Tetragonal K3ScF2Cl4 from first principles

This crystal was modelled from Na3ScF2Br4 (I4/mmm; itself a randomly generated crystal) by replacing Br by Cl, then replacing Na by K.

Method
Structure relaxed by r2SCAN in the program VASP. Also run on that structure: the hybrid PBE0 (VASP). Relaxed separately: PBE (VASP) and the machine-learned potential PET-MAD-S 1.6.

Computing times, on virtual CPUs of a shared server
Method | k-points | One run
r2SCAN (VASP) | 4×4×4 | 4.3 min on 4 CPUs
PBE (VASP) | 4×4×4 | 3.6 min on 2 CPUs
PBE0 (VASP) | 2×2×2 | 7.9 min on 1 CPU
PET-MAD-S 1.6 | n/a | under 1 s on 1 CPU
One run is the wall time to compute the 10-atom cell from scratch, at fixed geometry with those k-points, plus any analysis of its bands, orbitals and charges, which differs between methods.

A machine-learned potential finds that this structure, once disturbed, distorts and gains at least 123 meV per atom.

Structure
The crystal is tetragonal (I4/mmm). Its primitive cell in extended XYZ format, in Å:
10
Lattice="-4.5039 4.5039 4.4746 4.5039 -4.5039 4.4746 4.5039 4.5039 -4.4746" pbc="T T T"
F 0 0 6.971
F 0 0 1.978
K 0 0 4.475
K 4.504 0 2.237
K 0 4.504 2.237
Sc 0 0 0
Cl 0 2.538 0
Cl 2.538 0 0
Cl 0 6.47 0
Cl 6.47 0 0

Sc has 4 Cl at 2.54 and 2 F at 1.98 Å.

Properties
Property | Method and value
Band gap (eV) | r2SCAN gives 4.91, PBE0 gives 6.31, PBE gives 4.26
Formation energy (eV/atom) | r2SCAN gives −2.612, PBE gives −2.389, PET-MAD-S 1.6 gives −2.627
Volume per atom (Å³) | r2SCAN gives 36.31, PBE gives 37.25, PET-MAD-S 1.6 gives 35.85
Harmonic-mean electron mass (m_e) | r2SCAN gives 2.865

In r2SCAN the gap is indirect; the valence edge is mainly Cl p; the conduction edge is mainly Sc d.

Stability
At 0 K, PET-MAD-S 1.6 finds it unstable, with imaginary vibration at the zone centre (down to 43i cm⁻¹).